Relaxed structures from a DFT study of Ir on Pt's site in free-standing monolayer 1T-PtS2

They can include metastable forms and reference structures, such as a clean host or a free molecule. Learned potentials proposed many of the starting structures, and made any amorphous part.

A slab (IrPt24S50, charge -2, net moment 1 μB), relaxed in r2SCAN+rVV10:
75
Lattice="17.6178 0 0 -8.8089 15.2574 0 0 0 18" pbc="T T F"
S -1.768 7.111 7.748
S 1.767 7.118 7.745
S 0.04 10.195 7.714
S 3.505 10.184 7.729
S -1.762 13.228 7.747
S 1.763 13.196 7.727
S 1.759 1.015 7.776
S 5.296 1.027 7.755
S 8.808 1.028 7.756
S 12.326 1.027 7.752
S 15.861 1.018 7.777
S -0.002 4.062 7.761
S 3.538 4.072 7.755
S 7.054 4.073 7.77
S 10.566 4.069 7.783
S 14.08 4.077 7.761
S 5.292 7.114 7.754
S 8.807 7.117 7.783
S 12.327 7.117 7.776
S -3.533 10.169 7.751
S 7.053 10.16 7.752
S 10.571 10.156 7.761
S -5.292 13.225 7.761
S 5.289 13.226 7.756
S 8.811 13.227 7.777
Ir 0 0 9.004
Pt 3.524 0 9.003
Pt 7.05 0 9
Pt 10.57 0.01 9
Pt 14.095 0 9.001
Pt 8.81 3.047 9.021
Pt 12.33 3.044 9.018
Pt -1.764 3.052 9.007
Pt 1.762 3.052 9.003
Pt 5.286 3.052 9.011
Pt -3.52 6.111 9.014
Pt -0.001 6.102 8.994
Pt 3.525 6.105 8.999
Pt 7.044 6.107 9.021
Pt 10.569 6.102 9.027
Pt -1.77 9.149 8.989
Pt 5.294 9.148 9
Pt -5.279 9.153 9.013
Pt 1.762 9.157 8.984
Pt 8.802 9.156 9.018
Pt -7.047 12.204 9.007
Pt -3.524 12.205 8.995
Pt 0.003 12.205 8.985
Pt 3.523 12.206 8.989
Pt 7.047 12.206 9.001
S 0.001 2.031 10.232
S 3.52 2.032 10.247
S 14.097 2.029 10.248
S 1.761 5.101 10.249
S 0.002 8.145 10.227
S 3.516 8.143 10.239
S -1.753 11.187 10.229
S 1.758 11.186 10.229
S 5.27 11.183 10.241
S 8.805 11.194 10.248
S -7.049 14.243 10.233
S -3.511 14.232 10.249
S 0.001 14.231 10.24
S 3.511 14.23 10.24
S 7.05 14.241 10.231
S 7.045 2.026 10.257
S 10.568 2.058 10.286
S -1.757 5.101 10.253
S 5.276 5.089 10.257
S 8.811 5.086 10.278
S 12.333 5.089 10.271
S -3.549 8.123 10.284
S 7.064 8.126 10.285
S 10.574 8.137 10.271
S -5.269 11.185 10.254

A slab (IrPt24S50, charge +2, net moment 3 μB), relaxed in rev-vdW-DF2:
75
Lattice="17.756 0 0 -8.878 15.3771 0 0 0 18" pbc="T T F"
S 5.322 1.021 7.737
S 8.878 1.01 7.748
S 12.434 1.021 7.738
S 3.545 4.098 7.737
S 7.101 4.099 7.735
S 10.655 4.099 7.736
S 14.211 4.098 7.738
S 5.314 7.184 7.747
S 8.878 7.178 7.735
S 12.443 7.184 7.748
S 7.102 10.258 7.737
S 10.655 10.258 7.737
S 1.757 1.014 7.784
S 15.999 1.014 7.784
S 0 4.107 7.771
S -1.766 7.174 7.762
S 1.766 7.174 7.761
S -3.548 10.261 7.762
S 0 10.252 7.775
S 3.548 10.261 7.761
S -5.321 13.324 7.77
S -1.782 13.319 7.762
S 1.782 13.319 7.762
S 5.321 13.324 7.77
S 8.878 13.349 7.784
Pt 3.562 0 9.012
Pt 7.09 -0.001 8.995
Pt 10.666 -0.001 8.995
Pt 14.194 0 9.013
Pt -1.781 3.085 9.013
Pt 1.781 3.085 9.012
Pt 5.327 3.075 8.972
Pt 8.878 3.071 8.974
Pt 12.429 3.075 8.973
Pt -3.544 6.14 8.995
Pt 3.544 6.14 8.994
Pt 0 6.155 9.021
Pt 7.099 6.153 8.973
Pt 10.657 6.153 8.974
Pt -5.333 9.237 8.995
Pt -1.779 9.224 9.014
Pt 1.779 9.224 9.013
Pt 5.333 9.237 8.994
Pt 8.878 9.226 8.972
Pt -7.097 12.292 9.012
Pt -3.547 12.3 9.021
Pt 0 12.306 9.014
Pt 3.547 12.3 9.02
Pt 7.097 12.292 9.012
Ir 0 0 9.059
S 0 2.045 10.242
S 3.563 2.057 10.246
S 7.098 2.059 10.227
S 10.658 2.059 10.228
S 14.194 2.057 10.247
S 5.332 5.118 10.227
S 8.878 5.126 10.216
S 12.424 5.118 10.228
S -3.566 8.193 10.234
S 3.566 8.193 10.233
S 7.112 8.201 10.227
S 10.644 8.201 10.227
S 8.878 11.263 10.246
S -7.107 14.354 10.242
S 0 14.369 10.234
S 7.107 14.354 10.243
S -1.778 5.133 10.265
S 1.778 5.133 10.265
S 0 8.203 10.255
S -5.322 11.271 10.265
S -1.774 11.276 10.256
S 1.774 11.276 10.255
S 5.322 11.271 10.264
S -3.544 14.351 10.265
S 3.544 14.35 10.265

A slab (IrPt24S50, charge +1, net moment 2 μB), relaxed in rev-vdW-DF2:
75
Lattice="17.756 0 0 -8.878 15.3771 0 0 0 18" pbc="T T F"
S 5.318 1.014 7.728
S 8.877 1.017 7.726
S 12.437 1.027 7.736
S 3.543 4.098 7.719
S 7.099 4.099 7.72
S 10.657 4.099 7.718
S 14.207 4.094 7.736
S -1.77 7.173 7.741
S 1.769 7.175 7.734
S 5.322 7.179 7.716
S 8.878 7.18 7.72
S 12.436 7.181 7.726
S -3.544 10.257 7.738
S 0.001 10.251 7.747
S 3.549 10.258 7.734
S 7.101 10.26 7.719
S 10.659 10.265 7.728
S -5.319 13.322 7.748
S -1.777 13.319 7.738
S 1.781 13.324 7.741
S 1.758 1.005 7.769
S 16.013 1.006 7.784
S -0.007 4.098 7.753
S 5.325 13.335 7.753
S 8.887 13.352 7.769
Pt 10.66 0.002 8.978
Pt 14.197 0.006 9.008
Pt 1.779 3.076 8.991
Pt 5.323 3.07 8.956
Pt 8.877 3.074 8.962
Pt 12.426 3.078 8.974
Pt 15.972 3.079 9.007
Pt 3.55 6.149 8.969
Pt 14.207 6.144 8.978
Pt 0.001 6.151 8.992
Pt 7.101 6.152 8.959
Pt 10.654 6.152 8.962
Pt -5.327 9.234 8.976
Pt -1.774 9.224 8.987
Pt 1.779 9.225 8.984
Pt 5.328 9.229 8.969
Pt 8.881 9.233 8.956
Pt -7.088 12.305 8.998
Pt -3.542 12.297 8.993
Pt 0.004 12.302 8.987
Pt 3.551 12.301 8.992
Pt 7.103 12.299 8.991
Pt -5.322 15.364 8.998
Pt -1.782 15.374 8.976
Ir -8.845 15.358 9.1
S 0.007 2.047 10.208
S 3.557 2.048 10.228
S 7.099 2.055 10.209
S 10.65 2.057 10.217
S 14.192 2.058 10.245
S -1.779 5.137 10.244
S 1.785 5.13 10.23
S 5.33 5.12 10.204
S 8.878 5.126 10.204
S 12.422 5.125 10.217
S -3.559 8.195 10.215
S 0.005 8.2 10.23
S 3.562 8.195 10.214
S 7.109 8.202 10.204
S 10.648 8.202 10.209
S -5.315 11.269 10.238
S -1.769 11.273 10.236
S 1.779 11.273 10.23
S 5.328 11.266 10.23
S 8.883 11.273 10.228
S -3.538 14.346 10.238
S 3.54 14.35 10.244
S 7.108 14.348 10.208
S 0.002 14.362 10.215
S -7.082 14.341 10.284

A slab (IrPt24S50, net moment 1 μB), relaxed in rev-vdW-DF2:
75
Lattice="17.756 0 0 -8.878 15.3771 0 0 0 18" pbc="T T F"
S 5.334 1.026 7.746
S 12.422 1.026 7.748
S 3.555 4.107 7.747
S 7.103 4.101 7.749
S 10.653 4.101 7.749
S 14.199 4.107 7.748
S 8.877 7.175 7.75
S 7.1 10.245 7.749
S 10.657 10.243 7.747
S 1.769 1.021 7.775
S 8.878 1.023 7.753
S 15.984 1.023 7.774
S -0.001 4.103 7.758
S -1.774 7.177 7.761
S 1.774 7.177 7.76
S 5.324 7.178 7.754
S 12.431 7.177 7.753
S -3.549 10.252 7.76
S 0.001 10.251 7.763
S 3.55 10.253 7.761
S -5.324 13.325 7.757
S -1.775 13.325 7.759
S 1.777 13.325 7.761
S 5.326 13.326 7.76
S 8.879 13.331 7.774
Ir -0.001 0 8.992
Pt 3.555 -0.001 8.996
Pt 7.102 0 8.999
Pt 10.654 0 9.001
Pt 14.201 0.001 9
Pt -1.778 3.08 8.998
Pt 1.777 3.079 8.998
Pt 5.327 3.075 8.991
Pt 8.878 3.075 8.994
Pt 12.428 3.076 8.992
Pt 3.551 6.15 9.001
Pt -3.551 6.151 9.001
Pt 0 6.151 9.009
Pt 7.102 6.151 8.995
Pt 10.653 6.151 8.995
Pt -5.327 9.226 9
Pt -1.775 9.226 9.007
Pt 1.776 9.226 9.007
Pt 5.328 9.227 9.002
Pt 8.878 9.226 8.993
Pt -7.099 12.298 8.997
Pt -3.55 12.301 9.007
Pt 0 12.302 9.006
Pt 3.552 12.302 9.01
Pt 7.101 12.298 9
S -0.001 2.044 10.224
S 3.551 2.05 10.238
S 7.101 2.052 10.24
S 10.653 2.052 10.241
S 14.203 2.052 10.24
S 5.328 5.124 10.241
S 8.877 5.125 10.238
S 12.427 5.125 10.241
S -3.553 8.2 10.249
S 3.553 8.2 10.249
S 7.104 8.2 10.242
S 10.652 8.2 10.241
S 8.879 11.276 10.24
S -7.108 14.354 10.223
S 0 14.354 10.248
S 7.109 14.357 10.225
S -1.779 5.132 10.252
S 1.778 5.131 10.252
S 0 8.202 10.252
S -5.322 11.271 10.252
S -1.775 11.277 10.252
S 1.775 11.277 10.253
S 5.323 11.272 10.254
S -3.545 14.351 10.251
S 3.544 14.352 10.253

A slab (IrPt24S50, charge -1), relaxed in rev-vdW-DF2:
75
Lattice="17.756 0 0 -8.878 15.3771 0 0 0 18" pbc="T T F"
S -1.781 7.172 7.747
S 1.781 7.172 7.746
S -3.557 10.249 7.746
S 3.557 10.249 7.746
S 0 10.251 7.738
S -1.776 13.333 7.747
S 1.776 13.333 7.746
S 1.77 1.022 7.773
S 5.338 1.035 7.755
S 8.878 1.035 7.757
S 12.418 1.035 7.755
S 15.986 1.022 7.774
S 0 4.096 7.757
S 3.565 4.106 7.755
S 7.107 4.103 7.768
S 10.649 4.103 7.768
S 14.191 4.106 7.755
S 5.335 7.171 7.757
S 8.878 7.171 7.768
S 12.421 7.171 7.757
S 7.105 10.237 7.755
S 10.651 10.237 7.755
S -5.331 13.33 7.757
S 5.331 13.33 7.756
S 8.878 13.334 7.773
Ir 0 0.001 8.998
Pt 3.551 0 8.999
Pt 7.104 0 9
Pt 10.652 0 9
Pt 14.206 0 8.999
Pt -1.775 3.075 9
Pt 1.775 3.075 9
Pt 5.326 3.075 9.008
Pt 8.878 3.076 9.013
Pt 12.43 3.075 9.008
Pt 0 6.149 8.992
Pt -3.552 6.153 9
Pt 3.552 6.153 9
Pt 7.103 6.151 9.013
Pt 10.653 6.151 9.013
Pt -5.326 9.225 9
Pt -1.775 9.226 8.987
Pt 1.775 9.226 8.987
Pt 5.326 9.225 9
Pt 8.878 9.228 9.008
Pt -7.103 12.303 8.999
Pt -3.553 12.302 8.992
Pt 0 12.301 8.987
Pt 3.553 12.303 8.991
Pt 7.103 12.303 8.999
S 0 2.042 10.224
S 3.547 2.048 10.242
S 14.209 2.048 10.243
S -1.773 5.14 10.245
S 1.773 5.14 10.245
S -3.543 8.206 10.243
S 0 8.206 10.232
S 3.543 8.206 10.243
S -5.313 11.272 10.245
S -1.771 11.274 10.232
S 1.771 11.274 10.232
S 5.313 11.272 10.244
S 8.878 11.282 10.242
S -3.54 14.343 10.245
S 0 14.342 10.243
S 3.54 14.343 10.245
S -7.109 14.357 10.224
S 7.11 14.357 10.224
S 7.102 2.044 10.253
S 10.654 2.044 10.253
S 5.321 5.128 10.253
S 8.878 5.126 10.262
S 12.435 5.128 10.253
S 7.097 8.205 10.253
S 10.658 8.205 10.253
